Relaxed surfaces of AuAgAl2O4 (R-3m)

Miller indices refer to the conventional cell with roughly a = 2.9 Å, c = 36.7 Å. A slab's termination, or an adsorbate's site, needn't be the most stable one. Unless it was free, the lattice is the bulk crystal's, which may come from another functional.

A (10-14) slab (5 Ag, 10 Al, 5 Au and 20 O atoms), relaxed in r2SCAN:
40
Lattice="2.8901 0 0 0 12.6915 0 0 0 25.1717" pbc="T T F"
O 0 0.623 7.254
O 0 7 7.321
Ag 0 4.921 7.665
Au 0 11.266 7.655
Al 1.445 1.563 7.863
Al 1.445 7.955 7.902
O 0 2.855 8.207
O 0 9.24 8.253
O 1.445 1.325 9.684
O 1.445 7.696 9.728
Ag 1.445 5.634 10.149
Al 0 2.485 10.156
Al 0 8.853 10.202
Au 1.445 11.975 10.168
O 1.445 3.61 10.674
O 1.445 9.967 10.728
O 0 2.038 12.025
O 0 8.392 12.076
Au 0 0 12.586
Al 1.445 3.165 12.561
Ag 0 6.346 12.586
Al 1.445 9.526 12.611
O 0 4.299 13.096
O 0 10.654 13.147
O 1.445 2.724 14.444
O 1.445 9.082 14.498
Au 1.445 0.716 15.003
Al 0 3.839 14.97
Ag 1.445 7.058 15.023
Al 0 10.206 15.016
O 1.445 4.995 15.444
O 1.445 11.366 15.487
O 0 3.452 16.919
O 0 9.836 16.964
Al 1.445 4.737 17.27
Al 1.445 11.128 17.309
Au 0 1.425 17.517
Ag 0 7.77 17.506
O 0 5.692 17.851
O 0 12.068 17.917

A (10-17) slab (10 Ag, 20 Al, 10 Au and 40 O atoms), relaxed in r2SCAN:
80
Lattice="2.8901 0 0 0 27.1325 0 0 0 25.6955" pbc="T T F"
Ag 0 16.472 7.089
O 0 12.074 7.506
O 1.445 25.739 7.514
Al 1.445 13.136 7.944
O 0 14.415 8.046
Al 0 26.862 7.96
O 1.445 0.929 8.134
Au 1.445 23.851 8.234
Au 0 10.182 8.281
O 1.445 19.636 8.592
O 0 6.002 8.654
Al 0 20.655 9.028
Al 1.445 7.008 9.095
O 0 8.345 9.242
O 1.445 21.976 9.17
Ag 0 4.009 9.32
Ag 1.445 17.635 9.266
O 1.445 13.236 9.785
O 0 26.823 9.831
Al 1.445 0.96 9.988
Al 0 14.498 9.978
O 1.445 15.715 10.266
O 0 2.157 10.354
Au 1.445 11.34 10.635
Au 0 24.943 10.615
O 1.445 7.067 10.942
O 0 20.671 10.869
Al 0 8.281 11.224
Al 1.445 21.89 11.165
O 1.445 9.477 11.543
O 0 23.076 11.478
Ag 1.445 5.097 11.711
Ag 0 18.717 11.676
O 0 14.397 11.902
O 1.445 0.816 11.96
Al 1.445 15.606 12.205
Al 0 2.019 12.255
O 0 16.81 12.549
O 1.445 3.217 12.629
Au 0 12.489 12.848
Au 1.445 26.055 12.848
O 0 8.168 13.147
O 1.445 21.761 13.067
Al 0 22.959 13.441
Al 1.445 9.371 13.49
O 1.445 24.161 13.735
O 0 10.58 13.793
Ag 0 6.261 14.02
Ag 1.445 19.881 13.985
O 0 1.901 14.218
O 1.445 15.5 14.153
Al 1.445 3.088 14.53
Al 0 16.696 14.472
O 0 4.307 14.826
O 1.445 17.911 14.753
Au 0 0.035 15.081
Au 1.445 13.638 15.06
O 0 22.821 15.342
O 1.445 9.262 15.43
Al 0 10.48 15.717
Al 1.445 24.018 15.707
O 1.445 11.741 15.911
O 0 25.287 15.864
Ag 1.445 7.343 16.43
Ag 0 20.968 16.375
O 1.445 3.001 16.525
O 0 16.633 16.453
Al 1.445 17.97 16.6
Al 0 4.322 16.668
O 0 18.975 17.041
O 1.445 5.342 17.104
Au 0 14.796 17.415
Au 1.445 1.127 17.461
O 0 10.562 17.649
O 1.445 24.048 17.561
Al 0 25.248 17.736
Al 1.445 11.842 17.752
O 0 12.903 18.19
O 1.445 26.371 18.182
Ag 0 8.505 18.607
